Relaxed structures: R-3m Sb(0001) on P42/mnm SnO2(101)

7 cells of Sb(0001) on 4 of SnO2(101), with [1-540] along [1-2-1]; the film is strained by +0.1% and −4.2% in the plane and +2.8% along its normal. The learned potential PET-MAD placed the film on the substrate, for up to three pairs of terminations. DFT then relaxed up to 6 Å on each side of the interface, with the rest of the substrate held and the rest of the film rigid, and the same atoms of each slab alone.

The interface (O112Sb56Sn56), relaxed in r2SCAN+rVV10:
224
Lattice="9.5039 5.7317 0 -9.5039 5.7317 0 0 0 46.08" pbc="T T F"
O -3.257 3.851 6.55
O 1.494 3.852 6.55
O 6.246 3.852 6.55
O 1.494 9.583 6.55
O 0.876 0.989 6.551
O -3.876 6.72 6.551
O 0.876 6.72 6.551
O 5.628 6.72 6.551
Sn -2.557 2.227 7.423
Sn 2.195 2.227 7.423
Sn -4.57 5.092 7.424
Sn 0.182 5.092 7.424
Sn 4.934 5.092 7.424
Sn -2.557 7.959 7.423
Sn 2.195 7.959 7.423
Sn 0.182 10.824 7.424
O -0.911 3.379 8.124
O 3.84 3.379 8.124
O -6.218 6.245 8.122
O -1.466 6.245 8.122
O 3.286 6.245 8.122
O 8.038 6.245 8.122
O -0.912 9.11 8.124
O 3.84 9.11 8.124
O -3.297 2.027 9.305
O 1.455 2.027 9.305
O -3.832 4.892 9.306
O 0.92 4.892 9.306
O 5.672 4.892 9.306
O -3.297 7.759 9.305
O 1.455 7.759 9.305
O 0.92 10.623 9.306
Sn -4.784 3.222 10.031
Sn -0.032 3.222 10.031
Sn 4.72 3.222 10.031
Sn -7.097 6.088 10.031
Sn -2.345 6.088 10.031
Sn 2.407 6.088 10.031
Sn 7.159 6.088 10.031
Sn -0.032 8.953 10.031
O -6.204 4.433 10.85
O -1.452 4.433 10.85
O 3.3 4.433 10.85
O -1.452 10.165 10.85
O -0.927 1.568 10.852
O -5.679 7.3 10.852
O -0.927 7.3 10.852
O 3.825 7.299 10.852
O -3.828 3.098 11.879
O 0.924 3.098 11.879
O -8.052 5.964 11.879
O -3.299 5.964 11.879
O 1.452 5.964 11.879
O 6.204 5.964 11.879
O -3.828 8.829 11.879
O 0.924 8.829 11.879
Sn 0 1.436 12.691
Sn -7.128 4.302 12.691
Sn -2.376 4.302 12.691
Sn 2.376 4.302 12.691
Sn 7.128 4.302 12.691
Sn -4.752 7.168 12.691
Sn 0 7.168 12.691
Sn 4.752 7.168 12.691
O -1.452 2.64 13.503
O 3.3 2.64 13.503
O -5.675 5.506 13.503
O -0.924 5.506 13.503
O 3.828 5.506 13.503
O 8.58 5.506 13.503
O -1.452 8.372 13.503
O 3.299 8.372 13.503
O 0.924 1.306 14.536
O -3.3 4.172 14.536
O 1.452 4.172 14.536
O 6.204 4.172 14.536
O -3.828 7.037 14.536
O 0.924 7.037 14.536
O 5.675 7.037 14.536
O 1.452 9.903 14.536
Sn -2.376 2.51 15.348
Sn 2.376 2.51 15.348
Sn -4.752 5.376 15.348
Sn 0 5.376 15.348
Sn 4.752 5.376 15.348
Sn -2.376 8.242 15.348
Sn 2.376 8.242 15.348
Sn 0 11.107 15.348
O -5.676 3.714 16.16
O -0.924 3.714 16.16
O 3.828 3.714 16.16
O -6.204 6.58 16.16
O -1.452 6.58 16.16
O 3.3 6.58 16.16
O 8.052 6.58 16.16
O -0.923 9.446 16.16
O -3.299 2.38 17.193
O 1.452 2.38 17.193
O -8.58 5.246 17.193
O -3.828 5.246 17.193
O 0.923 5.246 17.193
O 5.676 5.246 17.193
O -3.3 8.111 17.193
O 1.452 8.111 17.193
Sn -4.752 3.584 18.005
Sn 0 3.584 18.005
Sn 4.752 3.584 18.005
Sn -7.128 6.45 18.005
Sn -2.376 6.45 18.005
Sn 2.376 6.45 18.005
Sn 7.128 6.45 18.005
Sn 0 9.316 18.005
O -0.924 1.922 18.817
O -6.204 4.788 18.817
O -1.452 4.788 18.817
O 3.3 4.788 18.817
O -5.676 7.654 18.817
O -0.923 7.654 18.817
O 3.828 7.654 18.817
O -1.452 10.52 18.817
O -8.052 6.325 19.847
O 0.911 3.45 19.858
O -3.827 3.457 19.851
O 5.667 3.452 19.852
O -3.298 6.322 19.857
O 1.445 6.315 19.854
O 6.214 6.319 19.853
O 0.915 9.183 19.851
Sn 7.12 4.646 20.644
Sn -7.149 4.664 20.643
Sn 4.785 7.521 20.643
Sn 0.015 1.782 20.666
Sn 2.344 4.645 20.656
Sn -2.405 4.662 20.67
Sn -4.742 7.517 20.669
Sn 0.008 7.515 20.655
O -1.462 2.985 21.427
O 3.303 2.998 21.445
O -5.684 5.847 21.443
O 3.808 5.869 21.4
O 8.574 5.851 21.436
O -1.469 8.699 21.413
O 3.303 8.711 21.382
O -0.936 5.855 21.456
O 6.219 4.518 22.517
O 1.459 10.226 22.516
O 0.905 1.644 22.557
O -3.308 4.495 22.574
O 1.481 4.525 22.571
O -3.877 7.38 22.567
O 0.879 7.386 22.572
O 5.647 7.361 22.573
Sn 4.629 5.632 23.22
Sn 2.485 8.521 23.205
Sn -2.253 2.786 23.279
Sn 2.491 2.801 23.308
Sn -4.907 5.646 23.326
Sn -0.126 5.66 23.312
Sn -2.296 8.538 23.264
Sn -0.101 11.369 23.293
O 3.255 6.883 24.126
O -0.912 9.735 24.116
O -1.435 1.161 24.183
O -5.735 3.99 24.156
O -0.902 4.033 24.172
O 3.906 4.058 24.167
O -6.266 6.9 24.184
O -1.571 6.915 24.186
Sb 6.438 4.23 26.249
Sb -8.418 5.131 26.263
Sb -0.231 6.666 26.264
Sb -1.813 2.601 26.361
Sb 2.31 3.433 26.353
Sb -4.322 5.889 26.357
Sb 3.745 7.517 26.379
Sb -0.734 9.161 27.715
Sb 0.517 1.758 27.842
Sb -4.858 8.333 27.795
Sb -6.166 4.307 27.886
Sb -2.04 5.091 27.875
Sb 1.983 5.851 27.964
Sb 6.015 6.609 27.96
Sb -3.919 3.292 30.249
Sb 8.287 5.743 30.243
Sb -6.639 6.557 30.237
Sb 0.166 4.12 30.26
Sb 4.224 4.929 30.254
Sb -2.56 7.393 30.25
Sb 1.514 8.203 30.262
Sb -1.63 2.454 31.801
Sb 2.443 3.273 31.801
Sb 6.516 4.092 31.801
Sb -4.345 5.729 31.801
Sb -0.272 6.548 31.801
Sb 3.801 7.367 31.801
Sb 1.086 10.642 31.801
Sb 0.619 1.649 34.124
Sb -6.17 4.106 34.124
Sb -2.096 4.924 34.124
Sb 1.977 5.743 34.124
Sb 6.05 6.562 34.124
Sb -4.812 8.2 34.124
Sb -0.739 9.018 34.124
Sb -3.885 3.257 35.663
Sb 0.188 4.076 35.663
Sb 4.261 4.895 35.663
Sb 8.335 5.714 35.663
Sb -6.6 6.533 35.663
Sb -2.527 7.351 35.663
Sb 1.546 8.17 35.663
Sb -1.579 2.368 38.051
Sb 2.494 3.187 38.051
Sb 6.567 4.005 38.051
Sb -4.295 5.643 38.051
Sb -0.221 6.462 38.051
Sb 3.852 7.281 38.051
Sb 1.136 10.556 38.051
Sb 0.701 1.525 39.592
Sb -6.088 3.982 39.592
Sb -2.014 4.801 39.592
Sb 2.059 5.619 39.592
Sb 6.132 6.438 39.592
Sb -4.73 8.076 39.592
Sb -0.657 8.895 39.592

The strained slab of R-3m Sb(0001) alone (Sb56), relaxed in r2SCAN+rVV10:
56
Lattice="9.5039 5.7317 0 -9.5039 5.7317 0 0 0 26.88" pbc="T T F"
Sb -1.736 2.537 6.811
Sb 2.337 3.354 6.811
Sb 6.411 4.173 6.811
Sb -4.453 5.811 6.809
Sb -0.378 6.631 6.811
Sb 3.695 7.449 6.812
Sb 0.979 10.723 6.809
Sb 0.547 1.69 8.355
Sb -6.244 4.148 8.356
Sb -2.17 4.968 8.354
Sb 1.903 5.786 8.356
Sb 5.978 6.604 8.356
Sb -4.885 8.242 8.355
Sb -0.812 9.062 8.356
Sb -3.948 3.269 10.743
Sb 0.125 4.087 10.744
Sb 4.198 4.907 10.745
Sb 8.272 5.724 10.745
Sb -6.663 6.543 10.744
Sb -2.59 7.363 10.744
Sb 1.484 8.18 10.745
Sb -1.664 2.421 12.28
Sb 2.409 3.24 12.28
Sb 6.482 4.059 12.28
Sb -4.379 5.697 12.28
Sb -0.306 6.515 12.28
Sb 3.767 7.334 12.28
Sb 1.052 10.609 12.28
Sb 0.585 1.617 14.604
Sb -6.204 4.073 14.604
Sb -2.131 4.892 14.604
Sb 1.943 5.71 14.604
Sb 6.016 6.529 14.604
Sb -4.846 8.167 14.604
Sb -0.773 8.986 14.604
Sb -3.919 3.225 16.142
Sb 0.154 4.043 16.142
Sb 4.228 4.862 16.142
Sb 8.301 5.681 16.142
Sb -6.634 6.5 16.142
Sb -2.561 7.319 16.142
Sb 1.512 8.137 16.142
Sb -1.613 2.335 18.531
Sb 2.46 3.154 18.531
Sb 6.533 3.973 18.531
Sb -4.329 5.61 18.531
Sb -0.255 6.429 18.531
Sb 3.818 7.248 18.531
Sb 1.102 10.523 18.531
Sb 0.667 1.493 20.071
Sb -6.122 3.949 20.071
Sb -2.049 4.768 20.071
Sb 2.025 5.587 20.071
Sb 6.098 6.405 20.071
Sb -4.764 8.043 20.071
Sb -0.691 8.862 20.071
